Relaxed surfaces of Al2SiTe (I-42d)

Miller indices refer to the conventional cell with roughly a = 6.0 Å, c = 12.0 Å. A slab's termination, or an adsorbate's site, needn't be the most stable one. Unless it was free, the lattice is the bulk crystal's, which may come from another functional.

A (100) slab (16 Al, 8 Si and 8 Te atoms), relaxed in r2SCAN+rVV10:
32
Lattice="5.9413 0 0 0 11.8833 0 0 0 26.1426" pbc="T T F"
Al 2.478 7.628 7.814
Al 4.247 9.546 7.932
Te 3.061 0.002 8.427
Te 5.225 3.754 8.522
Si 0.413 8.694 8.683
Si 3.269 5.559 8.852
Al 4.624 7.387 9.952
Al 1.369 10.512 10.034
Al 1.479 4.412 10.111
Al 4.351 1.644 10.23
Si 5.903 0.103 11.411
Si 2.831 3.011 11.586
Te 3.082 8.955 11.615
Te 0.048 5.977 11.769
Al 1.362 1.536 12.753
Al 4.864 10.465 13.029
Al 4.048 4.523 13.114
Al 1.608 7.478 13.39
Te 2.922 0.035 14.374
Te 5.83 3.014 14.528
Si 0.139 8.953 14.557
Si 3.009 6.045 14.731
Al 4.561 7.585 15.913
Al 1.491 10.354 16.032
Al 1.602 4.571 16.109
Al 4.288 1.446 16.191
Si 5.643 11.5 17.291
Si 2.557 2.752 17.46
Te 3.687 9.696 17.621
Te 5.851 5.943 17.716
Al 4.665 3.604 18.211
Al 0.493 1.686 18.328
